Relaxed structures from a DFT study of these cases:
- a 2-atom W cluster on bare α-Al2O3(0001)
- a single W adatom on bare α-Al2O3(0001)
- a 3-atom W cluster on bare α-Al2O3(0001)
- a 4-atom W cluster on bare α-Al2O3(0001)
- a 5-atom W cluster on bare α-Al2O3(0001)
- a 6-atom W cluster on bare α-Al2O3(0001)

They can include metastable forms and reference structures, such as a clean host or a free molecule. Learned potentials proposed many of the starting structures, and made any amorphous part.

A slab (Al56O84W4), relaxed in r2SCAN+rVV10 with the first 35 atoms held:
144
Lattice="12.5758 0 0 -6.2879 10.891 0 0 0 25.3" pbc="T T F"
Al 0.001 0 2
Al 8.085 1.556 2
Al 3.594 3.112 2
Al -0.897 4.668 2
Al 7.187 6.224 2
Al 2.696 7.78 2
Al -1.796 9.336 2
O 11.002 0.59 2.137
O 1.299 1.069 2.137
O 3.871 1.453 2.137
O 6.511 2.146 2.137
O 9.383 2.625 2.137
O -0.621 3.009 2.137
O 2.019 3.702 2.137
O 4.892 4.181 2.137
O 7.464 4.565 2.137
O -2.472 5.258 2.137
O 0.401 5.737 2.137
O 2.972 6.121 2.137
O 5.612 6.814 2.137
O -4.091 7.293 2.137
O -1.519 7.677 2.137
O 1.121 8.369 2.137
O 3.994 8.848 2.137
O 6.565 9.233 2.137
O -3.37 9.925 2.137
O -0.498 10.404 2.137
O 2.074 10.789 2.137
Al 5.39 1.038 3.002
Al 0.899 2.593 3.002
Al 8.984 4.149 3.002
Al 4.492 5.705 3.002
Al 0.001 7.261 3.002
Al -4.49 8.817 3.002
Al 3.594 10.373 3.002
Al 2.695 0.513 3.28
Al 10.785 2.072 3.289
Al 6.287 3.634 3.272
Al 1.793 5.19 3.279
Al -2.69 6.746 3.285
Al 5.39 8.302 3.289
Al 0.896 9.85 3.287
O 3.38 4.741 4.249
O 4.278 0.053 4.276
O 6.789 0.552 4.279
O 9.593 0.958 4.314
O -0.215 1.615 4.29
O 2.292 2.111 4.252
O 5.112 2.484 4.252
O 7.88 3.168 4.29
O 10.379 3.675 4.291
O 0.61 4.044 4.274
O 5.909 5.235 4.281
O 8.69 5.601 4.282
O -1.123 6.27 4.295
O 1.398 6.787 4.281
O 4.207 7.164 4.29
O 6.97 7.853 4.279
O -3.089 8.336 4.28
O -0.288 8.7 4.276
O 2.483 9.409 4.293
O 4.995 9.91 4.296
O -4.777 10.268 4.285
Al 3.589 3.11 5.063
Al 0.014 0.003 5.201
Al 8.055 1.536 5.184
Al -0.878 4.653 5.196
Al 7.185 6.257 5.18
Al 2.687 7.785 5.19
Al -1.792 9.322 5.183
Al 8.989 4.158 5.51
Al 5.378 1.004 5.609
Al 0.892 2.588 5.615
Al 4.489 5.732 5.604
Al -0.001 7.259 5.595
Al -4.487 8.825 5.596
Al 3.609 10.385 5.609
O 3.842 1.662 6.401
O 6.697 2.036 6.445
O 2.212 3.616 6.407
O 4.72 4.062 6.373
O 8.383 0.142 6.496
O 11.188 0.501 6.521
O 1.14 0.972 6.49
O -0.616 3.226 6.466
O 7.497 4.74 6.495
O -2.361 5.113 6.537
O 0.209 5.637 6.485
O 2.972 6.329 6.464
O 5.813 6.687 6.484
O 8.293 7.201 6.475
O -1.511 7.873 6.487
O 1.296 8.254 6.495
O 3.82 8.757 6.497
O 6.587 9.443 6.507
O -3.189 9.81 6.48
O -0.672 10.277 6.454
O 9.174 2.661 6.635
Al 6.249 3.616 7.311
Al 2.737 0.515 7.479
Al 3.586 3.121 7.524
Al 1.818 5.175 7.47
Al -2.7 6.755 7.515
Al 5.391 8.285 7.516
Al 0.886 9.865 7.503
Al 10.852 2.083 7.572
Al 0.038 0.033 7.797
Al 8.045 1.538 7.821
Al -0.843 4.643 7.806
Al 7.162 6.226 7.783
Al 2.727 7.757 7.776
Al -1.778 9.357 7.769
Al 9.031 4.12 8.189
O 5.078 2.599 8.485
O 4.135 0.003 8.588
O 6.908 0.455 8.626
O 2.524 2.106 8.642
O -1.989 3.561 8.643
O 0.688 4.214 8.6
O 3.304 4.593 8.571
O 5.985 5.061 8.601
O 8.687 5.765 8.58
O -1.276 6.189 8.621
O 1.604 6.643 8.64
O 4.236 7.312 8.629
O -2.911 8.238 8.634
O -0.268 8.91 8.643
O 2.309 9.302 8.627
O 5.19 9.796 8.649
O -4.725 10.498 8.648
O 9.602 1.143 8.653
O -0.305 1.561 8.678
O 7.628 3.143 8.663
O 6.796 7.743 8.66
Al 0.025 7.25 8.767
Al -4.484 8.828 8.787
Al 3.606 10.374 8.792
Al 0.938 2.631 9.236
Al 5.387 0.973 9.313
Al 4.458 5.738 9.33
W 3.718 3.067 10.258
W 6.187 3.706 10.365
W 5.186 2.136 11.844
W 4.672 4.714 11.888

A slab (Al56O84W4), relaxed in r2SCAN+rVV10 with the first 35 atoms held:
144
Lattice="12.5758 0 0 -6.2879 10.891 0 0 0 25.3" pbc="T T F"
Al 0.001 0 2
Al 8.085 1.556 2
Al 3.594 3.112 2
Al -0.897 4.668 2
Al 7.187 6.224 2
Al 2.696 7.78 2
Al -1.796 9.336 2
O 11.002 0.59 2.137
O 1.299 1.069 2.137
O 3.871 1.453 2.137
O 6.511 2.146 2.137
O 9.383 2.625 2.137
O -0.621 3.009 2.137
O 2.019 3.702 2.137
O 4.892 4.181 2.137
O 7.464 4.565 2.137
O -2.472 5.258 2.137
O 0.401 5.737 2.137
O 2.972 6.121 2.137
O 5.612 6.814 2.137
O -4.091 7.293 2.137
O -1.519 7.677 2.137
O 1.121 8.369 2.137
O 3.994 8.848 2.137
O 6.565 9.233 2.137
O -3.37 9.925 2.137
O -0.498 10.404 2.137
O 2.074 10.789 2.137
Al 5.39 1.038 3.002
Al 0.899 2.593 3.002
Al 8.984 4.149 3.002
Al 4.492 5.705 3.002
Al 0.001 7.261 3.002
Al -4.49 8.817 3.002
Al 3.594 10.373 3.002
Al 2.698 0.52 3.279
Al 10.778 2.076 3.279
Al 6.289 3.631 3.285
Al 1.796 5.186 3.286
Al -2.694 6.744 3.286
Al 5.391 8.296 3.279
Al 0.9 9.853 3.285
O 4.282 0.065 4.282
O 6.789 0.562 4.282
O 9.59 0.937 4.28
O -0.215 1.626 4.262
O 2.305 2.119 4.28
O 5.103 2.493 4.286
O 7.867 3.172 4.286
O 10.38 3.676 4.282
O 0.613 4.048 4.284
O 3.382 4.732 4.281
O 5.896 5.227 4.286
O 8.696 5.598 4.282
O -1.115 6.285 4.29
O 1.403 6.783 4.29
O 4.203 7.151 4.282
O 6.971 7.837 4.28
O -3.087 8.337 4.284
O -0.287 8.715 4.29
O 2.477 9.397 4.284
O 4.989 9.891 4.262
O -4.771 10.265 4.262
Al 0.001 0 5.101
Al 8.081 1.551 5.18
Al 3.592 3.119 5.18
Al -0.899 4.666 5.183
Al 7.194 6.222 5.18
Al 2.697 7.778 5.182
Al -1.796 9.338 5.183
Al 5.398 1.04 5.577
Al 0.902 2.605 5.605
Al 8.978 4.155 5.577
Al 4.49 5.698 5.577
Al 0 7.261 5.593
Al -4.482 8.809 5.605
Al 3.582 10.369 5.605
O 11.191 0.491 6.422
O 1.119 0.955 6.422
O 6.557 9.446 6.422
O 8.366 0.12 6.472
O 3.886 1.658 6.482
O 6.679 2.03 6.493
O 9.199 2.536 6.483
O -0.629 3.222 6.455
O 2.211 3.588 6.471
O 4.707 4.093 6.492
O 7.48 4.769 6.493
O -2.316 5.131 6.512
O 0.214 5.64 6.488
O 3.003 6.319 6.512
O 5.781 6.698 6.483
O 8.29 7.184 6.472
O -1.511 7.887 6.489
O 1.298 8.257 6.488
O 3.813 8.735 6.455
O -3.183 9.826 6.455
O -0.685 10.333 6.512
Al 2.694 0.526 7.397
Al 10.775 2.071 7.395
Al 5.397 8.296 7.396
Al 6.289 3.631 7.487
Al 1.79 5.17 7.494
Al -2.705 6.757 7.495
Al 0.917 9.856 7.494
Al 0.001 0 7.607
Al 8.115 1.535 7.773
Al 3.561 3.098 7.773
Al -0.88 4.645 7.776
Al 7.191 6.26 7.773
Al 2.707 7.806 7.775
Al -1.825 9.332 7.776
O -0.372 1.547 8.536
O 5.135 9.795 8.537
O -4.763 10.442 8.538
O 6.984 0.448 8.648
O 9.67 1.109 8.619
O 2.415 1.965 8.617
O 5.099 2.689 8.622
O 7.7 3.071 8.622
O 0.632 4.218 8.617
O 3.185 4.62 8.648
O 6.068 5.132 8.622
O 8.697 5.824 8.648
O -1.295 6.183 8.63
O 1.582 6.678 8.63
O 6.782 7.819 8.618
O -2.951 8.236 8.618
O -0.286 8.922 8.63
O 2.318 9.328 8.617
Al 5.397 1.027 8.693
O -2.008 3.525 8.655
Al 8.99 4.16 8.694
Al 4.48 5.705 8.696
O 4.24 7.389 8.655
O -2.23 10.869 8.654
Al 0.001 7.261 8.764
Al 0.927 2.644 9.237
Al -4.462 8.77 9.237
Al 3.535 10.37 9.236
W 1.388 0.239 10.595
W 11.668 1.089 10.586
W 5.795 9.569 10.591
W 12.568 0.007 12.559

A slab (Al56O84W4), relaxed in r2SCAN+rVV10 with the first 35 atoms held:
144
Lattice="12.5758 0 0 -6.2879 10.891 0 0 0 25.3" pbc="T T F"
Al 0.001 0 2
Al 8.085 1.556 2
Al 3.594 3.112 2
Al -0.897 4.668 2
Al 7.187 6.224 2
Al 2.696 7.78 2
Al -1.796 9.336 2
O 11.002 0.59 2.137
O 1.299 1.069 2.137
O 3.871 1.453 2.137
O 6.511 2.146 2.137
O 9.383 2.625 2.137
O -0.621 3.009 2.137
O 2.019 3.702 2.137
O 4.892 4.181 2.137
O 7.464 4.565 2.137
O -2.472 5.258 2.137
O 0.401 5.737 2.137
O 2.972 6.121 2.137
O 5.612 6.814 2.137
O -4.091 7.293 2.137
O -1.519 7.677 2.137
O 1.121 8.369 2.137
O 3.994 8.848 2.137
O 6.565 9.233 2.137
O -3.37 9.925 2.137
O -0.498 10.404 2.137
O 2.074 10.789 2.137
Al 5.39 1.038 3.002
Al 0.899 2.593 3.002
Al 8.984 4.149 3.002
Al 4.492 5.705 3.002
Al 0.001 7.261 3.002
Al -4.49 8.817 3.002
Al 3.594 10.373 3.002
Al 2.696 0.517 3.288
Al 10.785 2.078 3.289
Al 6.288 3.635 3.285
Al 1.795 5.18 3.274
Al -2.694 6.745 3.288
Al 5.397 8.294 3.282
Al 0.892 9.856 3.285
O 4.29 0.059 4.286
O 6.821 0.555 4.311
O 9.584 0.93 4.306
O -0.229 1.603 4.299
O 2.3 2.102 4.272
O 5.118 2.48 4.279
O 7.865 3.186 4.284
O 10.375 3.667 4.279
O 0.604 4.031 4.265
O 3.386 4.729 4.267
O 5.897 5.237 4.287
O 8.693 5.605 4.288
O -1.124 6.288 4.27
O 1.395 6.782 4.257
O 4.21 7.175 4.271
O 6.972 7.845 4.281
O -3.094 8.343 4.28
O -0.287 8.717 4.282
O 2.489 9.405 4.28
O 4.997 9.902 4.295
O -4.775 10.264 4.279
Al 2.677 7.77 5.112
Al 8.088 1.604 5.193
Al 3.602 3.099 5.153
Al -0.907 4.66 5.156
Al 7.192 6.239 5.191
Al -1.804 9.332 5.189
Al -6.26 10.875 5.207
Al 3.611 10.372 5.528
Al 5.399 1.022 5.601
Al 0.878 2.569 5.61
Al 8.978 4.166 5.602
Al 4.526 5.696 5.603
Al -0.03 7.275 5.604
Al -4.482 8.817 5.595
O 2.21 3.586 6.405
O 0.202 5.611 6.386
O 2.979 6.348 6.384
O 1.313 8.259 6.442
O 11.134 0.459 6.549
O 1.096 0.95 6.472
O 3.885 1.654 6.476
O 6.707 2.004 6.502
O 9.19 2.536 6.487
O -0.618 3.232 6.485
O 4.703 4.065 6.459
O 7.458 4.779 6.489
O -2.305 5.154 6.482
O 5.781 6.725 6.483
O 8.292 7.207 6.5
O -1.534 7.9 6.458
O 3.818 8.782 6.525
O 6.587 9.435 6.491
O -3.2 9.819 6.491
O -0.665 10.3 6.498
O 8.48 0.003 6.634
Al 1.794 5.173 7.199
Al 2.684 0.533 7.493
Al 6.265 3.659 7.502
Al -2.675 6.751 7.5
Al 5.409 8.299 7.497
Al 0.864 9.792 7.545
Al 10.813 2.12 7.551
Al 2.669 7.72 7.644
Al 3.579 3.122 7.734
Al -0.883 4.711 7.744
Al 0.007 0.036 7.829
Al 8.092 1.578 7.817
Al 7.155 6.219 7.781
Al -1.787 9.315 7.779
Al 3.554 10.393 8.22
O 1.451 6.598 8.424
O 3.187 4.731 8.523
O 6.966 0.433 8.649
O 9.627 1.159 8.633
O 2.444 2.039 8.585
O 5.093 2.706 8.631
O 7.681 3.108 8.649
O -1.992 3.61 8.65
O 0.699 4.253 8.573
O 6.014 5.131 8.621
O 8.695 5.819 8.637
O -1.253 6.233 8.592
O -2.924 8.228 8.645
O -0.274 8.856 8.629
O 5.124 9.779 8.598
O -2.194 10.859 8.628
O -0.331 1.593 8.658
O 4.123 7.292 8.68
O 6.758 7.745 8.659
O 2.349 9.194 8.691
O -4.764 10.477 8.657
Al 5.387 1.041 8.771
Al 8.993 4.168 8.797
Al -4.503 8.811 8.755
Al 0.946 2.614 9.221
Al 4.524 5.641 9.321
Al -0.029 7.267 9.293
W 1.781 5.316 10.121
W 2.985 7.636 10.576
W 1.101 6.8 11.823
W 3.524 5.79 11.868

A slab (Al56O84W4), relaxed in PBEsol with the first 35 atoms held:
144
Lattice="12.5758 0 0 -6.2879 10.891 0 0 0 25.3" pbc="T T F"
Al 0.001 0 2
Al 8.085 1.556 2
Al 3.594 3.112 2
Al -0.897 4.668 2
Al 7.187 6.224 2
Al 2.696 7.78 2
Al -1.796 9.336 2
O 11.002 0.59 2.137
O 1.299 1.069 2.137
O 3.871 1.453 2.137
O 6.511 2.146 2.137
O 9.383 2.625 2.137
O -0.621 3.009 2.137
O 2.019 3.702 2.137
O 4.892 4.181 2.137
O 7.464 4.565 2.137
O -2.472 5.258 2.137
O 0.401 5.737 2.137
O 2.972 6.121 2.137
O 5.612 6.814 2.137
O -4.091 7.293 2.137
O -1.519 7.677 2.137
O 1.121 8.369 2.137
O 3.994 8.848 2.137
O 6.565 9.233 2.137
O -3.37 9.925 2.137
O -0.498 10.404 2.137
O 2.074 10.789 2.137
Al 5.39 1.038 3.002
Al 0.899 2.593 3.002
Al 8.984 4.149 3.002
Al 4.492 5.705 3.002
Al 0.001 7.261 3.002
Al -4.49 8.817 3.002
Al 3.594 10.373 3.002
Al 2.695 0.512 3.292
Al 10.785 2.072 3.302
Al 6.288 3.635 3.285
Al 1.792 5.19 3.291
Al -2.69 6.746 3.297
Al 5.39 8.302 3.302
Al 0.897 9.85 3.3
O 4.277 0.053 4.284
O 6.79 0.55 4.29
O 9.595 0.958 4.326
O -0.218 1.617 4.301
O 2.287 2.109 4.258
O 5.118 2.482 4.26
O 7.878 3.17 4.299
O 10.378 3.672 4.3
O 0.609 4.045 4.283
O 3.38 4.745 4.256
O 5.909 5.234 4.29
O 8.69 5.602 4.292
O -1.125 6.271 4.307
O 1.397 6.784 4.291
O 4.21 7.166 4.3
O 6.969 7.855 4.289
O -3.09 8.333 4.291
O -0.286 8.7 4.286
O 2.482 9.41 4.305
O 4.995 9.908 4.309
O -4.775 10.267 4.295
Al 3.589 3.11 5.063
Al 0.016 0.004 5.216
Al 8.057 1.537 5.2
Al -0.882 4.652 5.213
Al 7.184 6.257 5.195
Al 2.687 7.784 5.203
Al -1.79 9.322 5.195
Al 8.987 4.157 5.522
Al 5.379 1.005 5.624
Al 0.89 2.589 5.632
Al 4.49 5.732 5.618
Al -0.001 7.258 5.607
Al -4.486 8.824 5.608
Al 3.61 10.385 5.624
O 3.835 1.66 6.403
O 2.211 3.626 6.412
O 4.724 4.061 6.382
O 8.383 0.138 6.521
O 11.186 0.501 6.548
O 1.14 0.972 6.505
O 6.699 2.035 6.466
O -0.62 3.227 6.485
O 7.497 4.739 6.521
O 0.209 5.638 6.509
O 2.971 6.329 6.481
O 5.814 6.686 6.506
O 8.295 7.203 6.497
O -1.509 7.87 6.508
O 1.292 8.253 6.518
O 3.822 8.759 6.519
O 6.591 9.441 6.531
O -3.189 9.809 6.5
O -0.67 10.276 6.469
O -2.365 5.112 6.558
O 9.173 2.66 6.656
Al 6.246 3.613 7.344
Al 2.738 0.518 7.498
Al 3.583 3.121 7.525
Al 1.817 5.172 7.494
Al -2.699 6.753 7.545
Al 5.393 8.285 7.544
Al 0.885 9.868 7.533
Al 10.855 2.087 7.608
Al 0.042 0.042 7.827
Al -0.841 4.636 7.839
Al 7.16 6.224 7.813
Al 2.727 7.754 7.801
Al -1.776 9.358 7.794
Al 8.043 1.541 7.853
Al 9.029 4.125 8.195
O 5.069 2.594 8.49
O 4.13 0.004 8.617
O 0.693 4.211 8.635
O 3.309 4.588 8.593
O 5.985 5.055 8.646
O 8.688 5.77 8.618
O 6.908 0.456 8.668
O 9.603 1.154 8.689
O -0.301 1.569 8.72
O 2.528 2.108 8.653
O 7.623 3.146 8.704
O -1.993 3.56 8.683
O -1.284 6.183 8.655
O 1.615 6.632 8.674
Al 0.029 7.249 8.735
O 4.238 7.316 8.662
O 6.788 7.738 8.697
O -2.902 8.234 8.667
O -0.266 8.919 8.678
O 2.301 9.297 8.659
O 5.202 9.792 8.682
O -4.719 10.513 8.681
Al -4.484 8.831 8.756
Al 3.609 10.373 8.766
Al 0.949 2.633 9.32
Al 5.381 0.976 9.362
Al 4.453 5.741 9.376
W 3.709 3.051 10.227
W 6.184 3.698 10.4
W 5.14 2.167 11.883
W 4.64 4.706 11.896

A slab (Al56O84W4), relaxed in rev-vdW-DF2 with the first 35 atoms held:
144
Lattice="12.5758 0 0 -6.2879 10.891 0 0 0 25.3" pbc="T T F"
Al 0.001 0 2
Al 8.085 1.556 2
Al 3.594 3.112 2
Al -0.897 4.668 2
Al 7.187 6.224 2
Al 2.696 7.78 2
Al -1.796 9.336 2
O 11.002 0.59 2.137
O 1.299 1.069 2.137
O 3.871 1.453 2.137
O 6.511 2.146 2.137
O 9.383 2.625 2.137
O -0.621 3.009 2.137
O 2.019 3.702 2.137
O 4.892 4.181 2.137
O 7.464 4.565 2.137
O -2.472 5.258 2.137
O 0.401 5.737 2.137
O 2.972 6.121 2.137
O 5.612 6.814 2.137
O -4.091 7.293 2.137
O -1.519 7.677 2.137
O 1.121 8.369 2.137
O 3.994 8.848 2.137
O 6.565 9.233 2.137
O -3.37 9.925 2.137
O -0.498 10.404 2.137
O 2.074 10.789 2.137
Al 5.39 1.038 3.002
Al 0.899 2.593 3.002
Al 8.984 4.149 3.002
Al 4.492 5.705 3.002
Al 0.001 7.261 3.002
Al -4.49 8.817 3.002
Al 3.594 10.373 3.002
Al 2.695 0.512 3.299
Al 10.785 2.072 3.311
Al 6.288 3.635 3.293
Al 1.792 5.19 3.298
Al -2.69 6.746 3.306
Al 5.39 8.303 3.31
Al 0.897 9.85 3.307
O 4.277 0.053 4.293
O 6.789 0.55 4.299
O 9.595 0.961 4.336
O -0.218 1.616 4.31
O 2.29 2.108 4.268
O 5.116 2.484 4.27
O 7.877 3.169 4.311
O 10.379 3.671 4.312
O 0.611 4.046 4.292
O 3.379 4.744 4.267
O 5.91 5.233 4.301
O 8.691 5.602 4.303
O -1.126 6.271 4.316
O 1.399 6.784 4.301
O 4.209 7.165 4.31
O 6.967 7.854 4.3
O -3.09 8.332 4.299
O -0.286 8.702 4.296
O 2.48 9.411 4.311
O 4.995 9.908 4.316
O -4.775 10.269 4.304
Al 3.589 3.11 5.08
Al 0.014 0.003 5.227
Al 8.056 1.536 5.21
Al -0.88 4.653 5.224
Al 7.186 6.256 5.207
Al 2.688 7.787 5.213
Al -1.793 9.322 5.206
Al 8.989 4.157 5.546
Al 5.379 1.004 5.636
Al 0.891 2.587 5.646
Al 4.489 5.732 5.632
Al 0 7.259 5.629
Al -4.488 8.824 5.629
Al 3.61 10.387 5.644
O 3.838 1.657 6.427
O 2.21 3.623 6.436
O 4.724 4.063 6.408
O 8.38 0.139 6.535
O 1.143 0.971 6.526
O 6.697 2.036 6.486
O -0.618 3.225 6.503
O 7.492 4.738 6.541
O 0.213 5.636 6.524
O 2.97 6.326 6.503
O 5.811 6.688 6.527
O 8.295 7.199 6.513
O -1.514 7.871 6.523
O 1.297 8.259 6.533
O 3.823 8.757 6.532
O 6.583 9.442 6.545
O -3.188 9.812 6.515
O -0.669 10.277 6.492
O 11.188 0.506 6.561
O -2.358 5.117 6.576
O 9.178 2.657 6.68
Al 6.243 3.613 7.37
Al 2.737 0.514 7.519
Al 1.815 5.172 7.515
Al 0.888 9.865 7.547
Al 10.857 2.083 7.622
Al 3.583 3.118 7.555
Al -2.698 6.754 7.557
Al 5.392 8.291 7.557
Al 0.041 0.04 7.848
Al 7.16 6.226 7.833
Al 2.725 7.759 7.818
Al -1.778 9.354 7.813
Al 8.046 1.536 7.87
Al -0.836 4.638 7.857
Al 9.03 4.121 8.261
O 5.067 2.589 8.525
O 4.13 -0.001 8.645
O 3.312 4.59 8.626
O 8.687 5.771 8.647
O 6.911 0.453 8.692
O 9.602 1.148 8.722
O -0.3 1.566 8.743
O 2.523 2.108 8.687
O 7.624 3.139 8.736
O -1.984 3.56 8.711
O 0.695 4.21 8.661
O 5.986 5.06 8.68
O -1.278 6.185 8.685
O 1.613 6.639 8.705
O 4.236 7.323 8.684
O 6.791 7.741 8.726
O -2.905 8.234 8.697
O -0.267 8.913 8.706
O 2.306 9.299 8.691
O 5.196 9.797 8.712
O -4.722 10.503 8.711
Al 0.028 7.248 8.855
Al -4.482 8.828 8.87
Al 3.608 10.373 8.879
Al 5.385 0.968 9.383
Al 0.941 2.634 9.368
Al 4.452 5.752 9.4
W 3.703 3.047 10.281
W 6.192 3.718 10.467
W 5.148 2.147 11.931
W 4.629 4.722 11.95

A slab (Al56O84W4), relaxed in PBEsol with the first 35 atoms held:
144
Lattice="12.5758 0 0 -6.2879 10.891 0 0 0 25.3" pbc="T T F"
Al 0.001 0 2
Al 8.085 1.556 2
Al 3.594 3.112 2
Al -0.897 4.668 2
Al 7.187 6.224 2
Al 2.696 7.78 2
Al -1.796 9.336 2
O 11.002 0.59 2.137
O 1.299 1.069 2.137
O 3.871 1.453 2.137
O 6.511 2.146 2.137
O 9.383 2.625 2.137
O -0.621 3.009 2.137
O 2.019 3.702 2.137
O 4.892 4.181 2.137
O 7.464 4.565 2.137
O -2.472 5.258 2.137
O 0.401 5.737 2.137
O 2.972 6.121 2.137
O 5.612 6.814 2.137
O -4.091 7.293 2.137
O -1.519 7.677 2.137
O 1.121 8.369 2.137
O 3.994 8.848 2.137
O 6.565 9.233 2.137
O -3.37 9.925 2.137
O -0.498 10.404 2.137
O 2.074 10.789 2.137
Al 5.39 1.038 3.002
Al 0.899 2.593 3.002
Al 8.984 4.149 3.002
Al 4.492 5.705 3.002
Al 0.001 7.261 3.002
Al -4.49 8.817 3.002
Al 3.594 10.373 3.002
Al 2.698 0.521 3.292
Al 10.777 2.075 3.291
Al 6.289 3.631 3.297
Al 1.796 5.186 3.297
Al -2.694 6.744 3.297
Al 5.391 8.296 3.292
Al 0.9 9.854 3.297
O 4.282 0.068 4.291
O 6.787 0.56 4.291
O 9.591 0.938 4.29
O -0.215 1.629 4.269
O 2.305 2.118 4.289
O 5.104 2.495 4.297
O 7.865 3.173 4.298
O 10.378 3.674 4.291
O 0.616 4.05 4.294
O 3.38 4.734 4.291
O 5.897 5.225 4.297
O 8.699 5.598 4.291
O -1.117 6.286 4.3
O 1.403 6.781 4.3
O 4.206 7.15 4.291
O 6.97 7.837 4.29
O -3.088 8.334 4.294
O -0.285 8.716 4.301
O 2.474 9.399 4.294
O 4.986 9.89 4.27
O -4.768 10.264 4.269
Al 0.001 0 5.111
Al 8.08 1.549 5.194
Al 3.591 3.12 5.194
Al -0.899 4.665 5.194
Al 7.196 6.222 5.194
Al 2.699 7.779 5.194
Al -1.797 9.338 5.195
Al 5.398 1.041 5.589
Al 0.902 2.604 5.62
Al 8.977 4.154 5.589
Al 4.491 5.697 5.59
Al 0.001 7.261 5.606
Al -4.483 8.809 5.62
Al 3.584 10.37 5.62
O 11.192 0.495 6.435
O 1.122 0.952 6.435
O 6.552 9.445 6.435
O 8.367 0.122 6.493
O 3.888 1.659 6.504
O 6.676 2.028 6.516
O 9.197 2.537 6.504
O -0.63 3.225 6.469
O 2.211 3.586 6.492
O 4.707 4.097 6.516
O 7.483 4.768 6.516
O -2.321 5.13 6.535
O 0.215 5.641 6.508
O 3.007 6.316 6.535
O 5.781 6.696 6.504
O 8.289 7.184 6.492
O -1.51 7.886 6.508
O 1.297 8.257 6.508
O 3.812 8.733 6.47
O -3.18 9.826 6.47
O -0.684 10.338 6.535
Al 2.693 0.524 7.419
Al 10.778 2.071 7.418
Al 5.396 8.298 7.419
Al 6.289 3.631 7.517
Al 1.79 5.166 7.522
Al -2.708 6.759 7.523
Al 0.92 9.857 7.522
Al 0.001 0 7.629
Al 8.12 1.533 7.804
Al 3.557 3.095 7.804
Al -0.88 4.643 7.8
Al 7.19 6.265 7.804
Al 2.709 7.807 7.8
Al -1.827 9.333 7.8
O -0.372 1.549 8.559
O 5.134 9.794 8.559
O -4.76 10.441 8.56
O 6.994 0.442 8.686
Al 5.399 1.025 8.663
O 9.68 1.114 8.661
O 2.414 1.953 8.659
O 5.099 2.696 8.656
O 7.694 3.068 8.656
O -2.003 3.517 8.684
O 0.633 4.226 8.654
Al 8.991 4.163 8.663
O 3.175 4.614 8.686
O 6.074 5.129 8.656
Al 4.477 5.704 8.665
O 8.697 5.836 8.686
O -1.304 6.178 8.661
O 1.591 6.672 8.661
Al 0.001 7.261 8.745
O 4.245 7.397 8.684
O 6.773 7.825 8.66
O -2.943 8.232 8.655
O -0.285 8.933 8.661
O 2.312 9.325 8.654
O -2.239 10.869 8.684
Al 0.922 2.648 9.289
Al -4.456 8.771 9.289
Al 3.535 10.364 9.289
W 1.392 0.264 10.598
W 11.649 1.077 10.592
W 5.817 9.554 10.596
W 12.571 0.004 12.555
